Relaxed point defects in CdGa2SnAs4 (I-42m)

Each is one defect in a periodic cell, named by the atoms that it adds and removes. Nearby atoms may have rearranged, and its site needn't be the most stable one. Unless it was free, the lattice is the bulk crystal's, which may come from another functional.

Os in place of one Ga atom (As24Cd6Ga11OsSn6, charge -1), loosely relaxed in r2SCAN+rVV10:
48
Lattice="2.9262 -8.7786 -5.8661 2.9262 8.7786 -5.8661 8.7786 -2.9262 5.8661" pbc="T T T"
Ga 5.858 -2.967 -8.831
Ga 8.694 0.023 -8.789
Os 5.854 2.941 -8.545
As 4.308 1.403 -7.589
As 7.276 -1.489 -7.45
As 4.43 -4.427 -7.44
Cd 8.763 -2.957 -5.894
Sn 5.785 0 -5.921
Sn 5.804 -5.928 -5.801
Cd 2.96 -2.993 -5.838
Cd 14.594 -2.909 -5.846
Sn 11.73 0.036 -5.798
As 4.422 4.394 -4.351
As 7.303 -4.404 -4.291
As 13.144 -4.428 -4.288
As 4.404 -1.461 -4.279
As 10.239 -1.508 -4.309
As 7.309 1.445 -4.344
As 4.17 -7.233 -4.139
Ga 8.825 0.019 -2.995
Ga 5.869 2.924 -2.988
Ga 8.715 -5.893 -2.926
Ga 11.604 -3.057 -2.919
Ga 5.967 -2.826 -2.943
Ga 2.973 0.029 -2.925
As 4.471 -4.299 -1.702
As 10.22 -10.219 -1.571
As 7.295 -7.368 -1.565
As 1.494 -1.406 -1.553
As 7.399 -1.387 -1.569
As 4.416 1.502 -1.581
As 10.255 1.499 -1.625
As 7.321 4.387 -1.618
As 10.18 -4.499 -1.525
Cd 5.831 -5.834 -0.051
Cd 11.717 0.005 -0.061
Sn 2.991 -2.901 -0.043
Sn 8.79 -2.925 -0.002
Cd 5.858 0.014 -0.005
Sn 8.77 2.913 -0.033
As 7.317 -4.39 1.569
As 10.27 -1.459 1.568
As 4.359 -1.413 1.587
As 7.317 1.471 1.588
As 10.409 -7.417 1.721
Ga 8.853 -5.834 2.932
Ga 5.853 -2.895 2.921
Ga 8.788 0.001 2.934

Os in place of one Ga atom (As24Cd6Ga11OsSn6, charge +1), loosely relaxed in r2SCAN+rVV10:
48
Lattice="2.9262 -8.7786 -5.8661 2.9262 8.7786 -5.8661 8.7786 -2.9262 5.8661" pbc="T T T"
Ga 5.863 -2.933 -8.784
Os 5.859 2.925 -8.774
Ga 8.772 -0.017 -8.75
As 4.445 1.519 -7.495
As 4.408 -4.41 -7.439
As 7.302 -1.465 -7.42
Sn 5.876 -5.859 -5.877
Cd 8.781 -2.952 -5.872
Cd 2.967 -2.95 -5.854
Sn 11.717 -0.016 -5.866
Cd 14.613 -2.922 -5.847
Sn 5.838 -0.016 -5.842
Cd 8.792 2.863 -5.847
Sn 5.853 5.856 -5.832
As 7.335 -4.417 -4.272
As 13.18 -4.403 -4.267
As 4.39 -1.482 -4.251
As 10.243 -1.477 -4.288
As 7.307 1.435 -4.272
As 4.394 4.385 -4.274
As 4.344 -7.244 -4.205
Ga 8.817 -5.867 -2.94
Ga 5.876 -2.959 -2.941
Ga 11.697 -2.944 -2.948
Ga 2.941 -0.004 -2.917
Ga 8.765 -0.036 -2.933
Ga 5.865 2.925 -2.933
Ga 11.704 2.942 -2.882
Ga 8.784 5.852 -2.925
As 10.26 -10.242 -1.589
As 7.351 -7.319 -1.592
As 4.34 -4.45 -1.601
As 7.305 -1.489 -1.558
As 4.404 1.456 -1.577
As 10.219 1.45 -1.588
As 7.328 4.384 -1.584
As 10.265 -4.409 -1.547
As 1.483 -1.452 -1.544
Sn 8.785 -2.941 0.001
Cd 5.866 0.009 0.009
Cd 11.691 0.037 0.01
Sn 8.789 2.931 -0.001
As 7.315 -4.403 1.572
As 10.27 -1.493 1.569
As 4.389 -1.446 1.587
As 7.348 1.455 1.58
As 10.3 -7.374 1.677
Ga 8.813 -0.009 2.916

Os in place of one Ga atom (As24Cd6Ga11OsSn6, charge +3), loosely relaxed in r2SCAN+rVV10:
48
Lattice="2.9262 -8.7786 -5.8661 2.9262 8.7786 -5.8661 8.7786 -2.9262 5.8661" pbc="T T T"
Ga 5.832 -2.929 -8.761
Ga 8.8 -0.028 -8.744
As 4.5 1.488 -7.582
As 4.393 -4.403 -7.427
As 7.291 -1.45 -7.423
Cd 8.819 -2.951 -5.875
Cd 2.96 -2.902 -5.877
Sn 11.699 -0.007 -5.874
Cd 8.767 2.891 -5.855
Sn 5.859 -5.816 -5.841
Cd 14.585 -2.936 -5.848
Sn 5.862 -0.028 -5.771
Sn 5.8 5.867 -5.777
As 7.346 -4.384 -4.273
As 13.167 -4.401 -4.257
As 10.212 -1.431 -4.287
As 4.352 4.364 -4.252
As 4.339 -7.268 -4.196
As 4.366 -1.48 -4.235
As 7.28 1.49 -4.244
Ga 11.647 -2.94 -2.988
Os 2.933 -5.842 -2.931
Ga 8.83 -5.841 -2.939
Ga 5.915 -2.928 -2.934
Ga 2.916 0.009 -2.898
Ga 8.731 -0.002 -2.93
Ga 5.819 2.94 -2.884
Ga 11.692 2.944 -2.913
Ga 8.788 5.839 -2.927
As 4.265 -4.376 -1.676
As 10.258 -10.23 -1.601
As 7.341 -7.287 -1.607
As 1.463 -1.471 -1.569
As 10.233 1.439 -1.601
As 7.343 4.368 -1.583
As 10.245 -4.371 -1.55
As 7.287 -1.448 -1.545
As 4.361 1.457 -1.543
Sn 8.77 -2.908 0.004
Cd 5.839 0.027 0.032
Cd 11.705 0.009 -0.009
Sn 8.798 2.907 0.018
As 10.302 -7.355 1.649
As 7.308 -4.387 1.555
As 4.395 -1.458 1.592
As 10.273 -1.479 1.561
As 7.335 1.455 1.585
Ga 8.816 0.004 2.923

Os in place of one Ga atom (As24Cd6Ga11OsSn6, charge -3, atomic moments summing to 1.4 μB), relaxed in r2SCAN+rVV10:
48
Lattice="2.9262 -8.7786 -5.8661 2.9262 8.7786 -5.8661 8.7786 -2.9262 5.8661" pbc="T T T"
Ga 5.868 -2.953 -8.816
Os 5.832 2.943 -8.598
As 7.289 -1.458 -7.452
As 4.316 1.476 -7.511
As 4.431 -4.425 -7.436
Cd 8.76 -2.926 -5.867
Sn 5.76 0.001 -5.909
Cd 2.933 2.944 -5.873
Sn 5.775 -6.001 -5.818
As 7.255 -4.407 -4.325
As 13.162 -4.408 -4.288
As 4.401 -1.511 -4.268
As 10.289 -1.48 -4.312
As 7.345 1.415 -4.34
As 4.45 4.415 -4.332
As 4.115 -7.26 -4.172
Ga 5.731 -8.735 -3.021
Ga 8.681 -5.877 -2.952
Ga 8.843 0 -2.972
Ga 5.901 2.912 -3.01
Ga 11.662 -2.996 -2.887
Ga 5.885 -2.923 -2.888
Ga 2.977 -0.015 -2.925
As 7.244 -7.362 -1.627
As 10.171 -4.469 -1.572
As 4.451 -4.42 -1.612
As 1.511 -1.463 -1.562
As 7.38 -1.425 -1.586
As 4.435 1.5 -1.624
As 10.281 1.508 -1.62
As 7.321 4.393 -1.6
As 10.213 -10.192 -1.541
Sn 8.79 -8.646 0.046
Cd 11.691 -5.901 0.005
Cd 5.896 -5.847 -0.005
Sn 3.052 -2.914 -0.038
Sn 8.787 -2.927 0.001
Cd 5.858 0.007 -0.025
Sn 8.792 2.918 -0.026
As 7.314 -4.354 1.607
As 10.258 -1.471 1.599
As 4.384 -1.406 1.611
As 7.314 1.475 1.578
As 10.391 -7.379 1.703
Ga 8.87 -5.836 2.87
Ga 5.852 -2.865 2.945
Ga 8.778 0.001 2.948
Cd 8.776 -2.936 5.836

Os in place of one Ga atom (As24Cd6Ga11OsSn6, charge -2, atomic moments summing to 0.7 μB), loosely relaxed in r2SCAN+rVV10:
48
Lattice="2.9262 -8.7786 -5.8661 2.9262 8.7786 -5.8661 8.7786 -2.9262 5.8661" pbc="T T T"
Ga 5.864 -2.964 -8.828
Ga 8.661 0.038 -8.841
Os 5.851 2.928 -8.558
As 4.349 1.393 -7.559
As 4.424 -4.425 -7.452
As 7.277 -1.474 -7.451
Cd 2.926 -2.978 -5.863
Cd 8.767 -2.94 -5.883
Cd 14.59 -2.923 -5.877
Sn 5.776 -0.013 -5.887
Cd 2.957 2.917 -5.928
Sn 5.781 -5.949 -5.816
As 7.274 -4.399 -4.312
As 13.15 -4.424 -4.292
As 4.395 -1.503 -4.266
As 10.274 -1.486 -4.326
As 7.331 1.43 -4.33
As 4.432 4.39 -4.344
As 4.121 -7.239 -4.167
Ga 8.845 0.004 -2.987
Ga 5.883 2.916 -2.99
Ga 8.693 -5.885 -2.949
Ga 11.626 -3.028 -2.915
Ga 5.92 -2.878 -2.909
Ga 2.981 0.008 -2.928
As 10.216 -10.211 -1.581
As 7.259 -7.364 -1.612
As 10.171 -4.48 -1.565
As 4.483 -4.377 -1.637
As 7.393 -1.408 -1.58
As 4.421 1.499 -1.593
As 10.284 1.5 -1.63
As 7.327 4.388 -1.612
As 1.519 -1.425 -1.542
Sn 8.805 -8.685 0.028
Cd 5.872 -5.851 -0.021
Sn 3.026 -2.926 -0.035
Sn 8.79 -2.932 -0.005
Cd 5.855 0 -0.015
Sn 8.785 2.906 -0.037
As 7.344 -4.398 1.594
As 10.276 -1.47 1.566
As 4.364 -1.418 1.597
As 7.313 1.468 1.575
As 10.437 -7.429 1.683
Ga 8.912 -5.852 2.904
Ga 5.866 -2.899 2.916
Ga 8.79 -0.005 2.921

Os in place of one Ga atom (As24Cd6Ga11OsSn6, atomic moments summing to 0.7 μB), relaxed in r2SCAN+rVV10:
48
Lattice="2.9262 -8.7786 -5.8661 2.9262 8.7786 -5.8661 8.7786 -2.9262 5.8661" pbc="T T T"
Ga 5.858 -2.956 -8.821
Ga 8.734 -0.002 -8.777
Os 5.853 2.921 -8.684
As 4.368 1.438 -7.547
As 4.415 -4.417 -7.447
As 7.287 -1.483 -7.448
Cd 2.963 -2.963 -5.854
Cd 8.775 -2.957 -5.898
Cd 14.608 -2.92 -5.852
Sn 5.812 -0.017 -5.89
Sn 5.845 -5.885 -5.85
As 7.326 -4.409 -4.291
As 13.16 -4.416 -4.287
As 4.398 -1.473 -4.268
As 10.237 -1.491 -4.312
As 7.309 1.436 -4.323
As 4.408 4.385 -4.325
As 4.276 -7.241 -4.197
Ga 8.797 -0.006 -2.972
Ga 5.867 2.918 -2.974
Ga 8.77 -5.881 -2.941
Ga 11.641 -3.002 -2.947
Ga 5.923 -2.896 -2.947
Ga 2.953 0.013 -2.93
As 4.406 -4.372 -1.666
As 10.241 -10.237 -1.586
As 7.325 -7.347 -1.588
As 1.486 -1.432 -1.56
As 7.354 -1.438 -1.573
As 4.408 1.477 -1.587
As 10.239 1.476 -1.613
As 7.324 4.381 -1.614
As 10.219 -4.452 -1.544
Sn 8.798 -8.772 0.024
Cd 5.849 -5.873 -0.028
Sn 2.958 -2.915 -0.017
Sn 8.787 -2.931 -0.007
Cd 5.864 0.009 -0.006
Cd 11.705 0.015 -0.039
Sn 8.778 2.921 -0.025
As 7.316 -4.398 1.562
As 10.268 -1.473 1.561
As 4.373 -1.432 1.576
As 7.333 1.461 1.575
As 10.352 -7.39 1.677
Ga 8.817 -5.839 2.947
Ga 5.854 -2.911 2.921
Ga 8.797 -0.007 2.918

Os in place of one Ga atom (As24Cd6Ga11OsSn6, charge +2, atomic moments summing to 0.7 μB), loosely relaxed in r2SCAN+rVV10:
48
Lattice="2.9262 -8.7786 -5.8661 2.9262 8.7786 -5.8661 8.7786 -2.9262 5.8661" pbc="T T T"
Ga 5.853 -2.938 -8.776
Os 5.864 2.926 -8.783
Ga 8.791 -0.025 -8.749
As 4.477 1.494 -7.542
As 4.405 -4.409 -7.433
As 7.305 -1.465 -7.425
Sn 5.875 -5.842 -5.866
Cd 8.803 -2.958 -5.871
Cd 2.967 -2.939 -5.863
Sn 11.711 -0.017 -5.869
Cd 2.925 2.941 -5.864
Cd 8.783 2.876 -5.85
Cd 14.605 -2.935 -5.848
Sn 5.861 -0.029 -5.808
Sn 5.829 5.856 -5.802
As 7.345 -4.412 -4.271
As 13.179 -4.406 -4.263
As 10.231 -1.457 -4.286
As 7.302 1.455 -4.257
As 4.378 4.367 -4.263
As 4.346 -7.26 -4.202
As 4.381 -1.484 -4.245
Ga 11.672 -2.951 -2.971
Ga 8.831 -5.863 -2.94
Ga 5.902 -2.944 -2.944
Ga 2.932 -0.001 -2.91
Ga 8.756 -0.023 -2.927
Ga 5.846 2.924 -2.911
Ga 11.697 2.943 -2.892
Ga 8.789 5.844 -2.924
As 10.266 -10.239 -1.593
As 7.348 -7.305 -1.598
As 4.309 -4.415 -1.643
As 1.479 -1.466 -1.556
As 7.303 -1.476 -1.551
As 4.389 1.447 -1.561
As 10.233 1.44 -1.59
As 7.338 4.371 -1.585
As 10.262 -4.401 -1.546
Sn 8.785 -2.934 -0.001
Cd 5.863 0.012 0.016
Sn 8.796 2.916 0.009
As 7.314 -4.397 1.564
As 4.399 -1.455 1.586
As 10.274 -1.493 1.563
As 7.348 1.448 1.582
As 10.299 -7.366 1.67
Ga 8.823 -0.007 2.918

Os in place of one Ga atom (As24Cd6Ga11OsSn6, charge +2, atomic moments summing to 0.7 μB), loosely relaxed in HSE06:
48
Lattice="2.9262 -8.7786 -5.8661 2.9262 8.7786 -5.8661 8.7786 -2.9262 5.8661" pbc="T T T"
Ga 5.854 -2.939 -8.774
Ga 8.792 -0.021 -8.748
As 4.508 1.488 -7.555
As 4.407 -4.419 -7.434
As 7.296 -1.45 -7.423
Sn 5.864 -5.835 -5.855
Cd 8.8 -2.954 -5.875
Cd 2.964 -2.945 -5.864
Sn 11.717 -0.017 -5.856
Cd 2.932 2.937 -5.872
Cd 8.778 2.878 -5.858
Cd 14.604 -2.933 -5.849
Sn 5.869 -0.018 -5.81
Sn 5.818 5.854 -5.798
As 7.348 -4.416 -4.273
As 13.18 -4.412 -4.269
As 4.383 -1.477 -4.259
As 10.231 -1.454 -4.29
As 7.305 1.458 -4.26
As 4.378 4.361 -4.262
As 4.342 -7.255 -4.198
Ga 5.898 -2.945 -2.957
Ga 11.68 -2.945 -2.98
Os 2.943 -5.854 -2.923
Ga 8.831 -5.864 -2.932
Ga 2.939 0.002 -2.908
Ga 8.757 -0.022 -2.925
Ga 5.849 2.921 -2.904
Ga 11.699 2.937 -2.892
Ga 8.791 5.845 -2.92
As 4.278 -4.404 -1.656
As 10.256 -10.23 -1.582
As 7.356 -7.319 -1.584
As 1.485 -1.475 -1.556
As 7.309 -1.492 -1.554
As 10.228 1.448 -1.584
As 7.346 4.365 -1.578
As 10.262 -4.387 -1.547
As 4.376 1.463 -1.547
Sn 8.785 -2.934 0.003
Cd 5.861 0.006 0.011
Sn 8.794 2.913 0.008
As 7.312 -4.4 1.564
As 4.396 -1.462 1.585
As 10.278 -1.493 1.563
As 7.342 1.451 1.58
As 10.305 -7.38 1.676
Ga 8.816 -0.009 2.916

Os in place of one Ga atom (As24Cd6Ga11OsSn6, charge +1), relaxed in HSE06:
48
Lattice="2.9262 -8.7786 -5.8661 2.9262 8.7786 -5.8661 8.7786 -2.9262 5.8661" pbc="T T T"
Ga 5.866 -2.932 -8.783
Ga 8.77 -0.009 -8.752
Os 5.866 2.916 -8.771
As 4.461 1.509 -7.501
As 4.413 -4.416 -7.439
As 7.3 -1.454 -7.416
Sn 5.866 -5.848 -5.862
Cd 2.962 -2.959 -5.853
Cd 8.783 -2.949 -5.875
Sn 11.721 -0.014 -5.853
Cd 8.782 2.87 -5.857
Cd 14.613 -2.92 -5.848
Sn 5.849 -0.003 -5.848
Sn 5.84 5.848 -5.829
As 7.342 -4.421 -4.273
As 13.179 -4.408 -4.273
As 4.392 -1.476 -4.267
As 10.239 -1.468 -4.291
As 7.314 1.434 -4.274
As 4.391 4.378 -4.269
As 4.341 -7.236 -4.208
Ga 11.701 -2.937 -2.96
Ga 8.82 -5.869 -2.928
Ga 5.872 -2.96 -2.95
Ga 2.944 -0.002 -2.919
Ga 8.767 -0.031 -2.925
Ga 5.867 2.918 -2.929
Ga 11.712 2.935 -2.887
As 10.248 -10.233 -1.579
As 7.355 -7.331 -1.577
As 4.315 -4.436 -1.611
As 7.312 -1.506 -1.559
As 4.387 1.47 -1.565
As 10.218 1.464 -1.581
As 7.335 4.375 -1.581
As 10.266 -4.396 -1.546
As 1.489 -1.462 -1.545
Sn 8.788 -2.943 0.008
Cd 5.864 0.004 0.003
Cd 11.702 0.033 -0.003
Sn 8.785 2.929 0.001
As 7.313 -4.407 1.572
As 4.382 -1.452 1.58
As 10.273 -1.487 1.565
As 7.342 1.456 1.578
As 10.307 -7.395 1.684
Ga 5.857 -2.923 2.941
Ga 8.809 -0.01 2.918

Os in place of one Ga atom (As24Cd6Ga11OsSn6, atomic moments summing to 0.7 μB), relaxed in HSE06:
48
Lattice="2.9262 -8.7786 -5.8661 2.9262 8.7786 -5.8661 8.7786 -2.9262 5.8661" pbc="T T T"
Ga 5.861 -2.951 -8.818
Ga 8.734 0.01 -8.785
Os 5.862 2.917 -8.674
As 4.38 1.427 -7.556
As 4.419 -4.423 -7.448
As 7.286 -1.466 -7.446
Cd 2.954 -2.973 -5.851
Cd 8.777 -2.951 -5.902
Cd 14.613 -2.915 -5.851
Sn 5.815 -0.003 -5.899
Sn 5.837 -5.872 -5.837
Sn 11.733 0.007 -5.828
As 7.333 -4.411 -4.292
As 13.161 -4.42 -4.294
As 4.4 -1.466 -4.285
As 10.237 -1.485 -4.312
As 7.306 1.437 -4.324
As 4.402 4.384 -4.328
As 4.278 -7.23 -4.203
Ga 11.649 -2.998 -2.952
Ga 5.917 -2.896 -2.955
Ga 8.797 -0.001 -2.965
Ga 5.86 2.917 -2.971
Ga 8.77 -5.886 -2.932
Ga 2.951 0.006 -2.928
As 4.39 -4.352 -1.669
As 10.231 -10.227 -1.577
As 7.331 -7.361 -1.571
As 1.486 -1.45 -1.558
As 7.36 -1.454 -1.576
As 4.387 1.489 -1.575
As 10.237 1.485 -1.607
As 7.331 4.368 -1.61
As 10.22 -4.442 -1.547
Cd 11.716 0.008 -0.053
Cd 5.838 -5.866 -0.036
Sn 2.954 -2.92 -0.014
Sn 8.79 -2.933 -0.001
Cd 5.86 0.005 -0.013
Sn 8.779 2.918 -0.024
As 7.313 -4.401 1.559
As 10.275 -1.471 1.559
As 4.371 -1.438 1.575
As 7.33 1.46 1.572
As 10.356 -7.409 1.683
Ga 8.819 -5.848 2.937
Ga 5.855 -2.913 2.924
Ga 8.797 -0.01 2.919

Os in place of one Ga atom (As24Cd6Ga11OsSn6, charge -1), relaxed in HSE06:
48
Lattice="2.9262 -8.7786 -5.8661 2.9262 8.7786 -5.8661 8.7786 -2.9262 5.8661" pbc="T T T"
Ga 5.856 -2.961 -8.833
Ga 8.695 0.04 -8.796
Os 5.861 2.945 -8.525
As 4.324 1.382 -7.614
As 7.274 -1.476 -7.454
As 4.43 -4.425 -7.437
Cd 8.763 -2.952 -5.901
Sn 5.781 0.002 -5.93
Sn 5.797 -5.909 -5.792
Cd 2.95 -3.001 -5.822
Cd 14.612 -2.894 -5.831
Sn 11.739 0.029 -5.793
As 4.417 4.395 -4.358
As 7.311 -4.409 -4.291
As 13.141 -4.429 -4.301
As 4.407 -1.455 -4.282
As 10.238 -1.499 -4.313
As 7.296 1.442 -4.348
As 4.184 -7.204 -4.136
Ga 8.824 0.025 -2.989
Ga 5.855 2.921 -2.983
Ga 8.723 -5.897 -2.919
Ga 11.601 -3.059 -2.93
Ga 5.972 -2.823 -2.947
Ga 2.96 0.022 -2.923
As 4.464 -4.277 -1.708
As 10.22 -10.218 -1.566
As 7.404 -1.392 -1.565
As 4.389 1.506 -1.565
As 10.255 1.502 -1.617
As 7.324 4.375 -1.615
As 7.303 -7.372 -1.548
As 10.182 -4.491 -1.521
As 1.487 -1.422 -1.55
Cd 5.82 -5.824 -0.054
Cd 11.735 -0.012 -0.082
Sn 2.988 -2.904 -0.044
Sn 8.79 -2.925 -0.002
Cd 5.852 0.011 -0.005
Sn 8.77 2.91 -0.034
As 7.322 -4.392 1.568
As 10.272 -1.46 1.558
As 4.352 -1.422 1.587
As 7.322 1.468 1.584
As 10.407 -7.443 1.728
Ga 8.858 -5.849 2.92
Ga 5.854 -2.897 2.923
Ga 8.793 -0.003 2.933

Os in place of one Ga atom (As24Cd6Ga11OsSn6, charge +3, atomic moments summing to 1.4 μB), loosely relaxed in HSE06:
48
Lattice="2.9262 -8.7786 -5.8661 2.9262 8.7786 -5.8661 8.7786 -2.9262 5.8661" pbc="T T T"
Ga 5.833 -2.94 -8.782
Ga 8.791 -0.045 -8.759
As 4.5 1.505 -7.568
As 4.387 -4.425 -7.448
As 7.279 -1.45 -7.441
Sn 5.86 -5.831 -5.884
Cd 2.963 -2.941 -5.878
Cd 8.779 -2.934 -5.878
Cd 14.594 -2.915 -5.861
Cd 8.773 2.877 -5.874
Sn 5.874 -0.009 -5.812
Sn 5.801 5.861 -5.816
As 7.34 -4.432 -4.289
As 13.186 -4.386 -4.266
As 4.37 -1.471 -4.273
As 10.234 -1.444 -4.3
As 7.305 1.472 -4.267
As 4.365 4.371 -4.275
As 4.354 -7.217 -4.182
Ga 5.919 -2.912 -2.989
Ga 11.655 -2.948 -2.984
Ga 8.831 -5.868 -2.946
Os 2.935 -5.837 -2.936
Ga 2.933 0.019 -2.929
Ga 8.759 -0.013 -2.934
Ga 5.831 2.926 -2.912
Ga 8.771 5.858 -2.926
As 4.285 -4.402 -1.683
As 10.247 -10.229 -1.601
As 7.337 -7.313 -1.611
As 7.317 -1.479 -1.566
As 1.487 -1.447 -1.566
As 4.373 1.459 -1.563
As 10.223 1.478 -1.605
As 7.337 4.359 -1.58
As 10.242 -4.391 -1.55
Sn 8.773 -8.797 -0.027
Sn 8.776 -2.929 -0.004
Cd 5.864 0.011 -0.005
Cd 11.699 0.022 -0.017
Sn 8.796 2.929 0.028
As 7.288 -4.388 1.547
As 10.268 -1.483 1.542
As 4.396 -1.459 1.558
As 7.338 1.449 1.568
As 10.267 -7.407 1.688
Ga 8.806 -0.013 2.898
Ga 8.758 -5.786 2.969

Os in place of one Ga atom (As24Cd6Ga11OsSn6, charge -3, atomic moments summing to 1.4 μB), loosely relaxed in HSE06:
48
Lattice="2.9262 -8.7786 -5.8661 2.9262 8.7786 -5.8661 8.7786 -2.9262 5.8661" pbc="T T T"
Ga 5.873 -2.957 -8.808
Os 5.84 2.946 -8.577
As 7.284 -1.444 -7.451
As 4.335 1.454 -7.526
As 4.431 -4.439 -7.437
Cd 8.757 -2.925 -5.875
Sn 5.762 0.01 -5.919
Cd 2.945 2.93 -5.896
Sn 5.767 -5.992 -5.801
As 7.264 -4.412 -4.324
As 13.166 -4.418 -4.292
As 4.407 -1.503 -4.283
As 10.278 -1.474 -4.313
As 7.338 1.418 -4.35
As 4.444 4.408 -4.336
As 4.115 -7.245 -4.162
Ga 5.73 -8.72 -3.024
Ga 8.839 0.009 -2.969
Ga 5.896 2.909 -3.006
Ga 8.687 -5.876 -2.94
Ga 11.664 -2.993 -2.897
Ga 5.885 -2.919 -2.896
Ga 2.98 -0.015 -2.928
As 7.258 -7.375 -1.615
As 10.174 -4.457 -1.566
As 4.444 -4.397 -1.617
As 1.512 -1.465 -1.562
As 7.39 -1.436 -1.587
As 4.418 1.51 -1.611
As 10.272 1.518 -1.612
As 7.329 4.387 -1.604
As 10.201 -10.182 -1.533
Cd 11.686 -5.915 0.013
Cd 5.884 -5.84 -0.021
Sn 3.036 -2.923 -0.047
Sn 8.787 -2.927 0.009
Cd 5.856 0.001 -0.026
Sn 8.785 2.921 -0.024
Sn 8.798 -8.648 0.065
As 7.316 -4.364 1.606
As 10.264 -1.467 1.59
As 4.368 -1.414 1.604
As 7.313 1.476 1.577
As 10.398 -7.396 1.716
Ga 8.878 -5.846 2.866
Ga 5.858 -2.862 2.938
Ga 8.776 -0.006 2.946
Cd 8.784 -2.922 5.846

Os in place of one Ga atom (As24Cd6Ga11OsSn6, charge -2, atomic moments summing to 0.7 μB), loosely relaxed in HSE06:
48
Lattice="2.9262 -8.7786 -5.8661 2.9262 8.7786 -5.8661 8.7786 -2.9262 5.8661" pbc="T T T"
Ga 5.868 -2.961 -8.823
Ga 8.657 0.054 -8.847
Os 5.862 2.913 -8.537
As 4.355 1.377 -7.574
As 4.424 -4.43 -7.453
As 7.278 -1.461 -7.449
Cd 8.773 -2.936 -5.89
Cd 14.601 -2.911 -5.873
Sn 5.777 -0.001 -5.903
Cd 2.97 2.91 -5.943
Sn 5.769 -5.936 -5.801
As 7.285 -4.401 -4.315
As 13.154 -4.429 -4.3
As 4.398 -1.494 -4.277
As 10.274 -1.473 -4.326
As 7.324 1.426 -4.335
As 4.429 4.392 -4.347
As 4.123 -7.223 -4.166
Ga 8.844 0.012 -2.977
Ga 5.877 2.912 -2.988
Ga 8.696 -5.889 -2.944
Ga 11.627 -3.027 -2.928
Ga 5.911 -2.884 -2.911
Ga 2.973 -0.001 -2.923
As 10.204 -10.198 -1.567
As 7.27 -7.379 -1.601
As 10.171 -4.472 -1.566
As 4.469 -4.366 -1.636
As 7.4 -1.425 -1.582
As 4.396 1.509 -1.581
As 10.285 1.513 -1.625
As 7.335 4.377 -1.613
As 1.512 -1.448 -1.541
Sn 8.815 -8.678 0.046
Cd 11.696 -5.913 0.01
Cd 5.865 -5.85 -0.027
Sn 3.024 -2.929 -0.038
Sn 8.792 -2.935 0.003
Cd 5.853 -0.005 -0.021
Sn 8.787 2.907 -0.039
As 7.337 -4.398 1.592
As 10.283 -1.467 1.561
As 4.357 -1.42 1.595
As 7.316 1.469 1.569
As 10.447 -7.453 1.696
Ga 8.915 -5.862 2.88
Ga 5.867 -2.892 2.919
Ga 8.787 -0.01 2.921
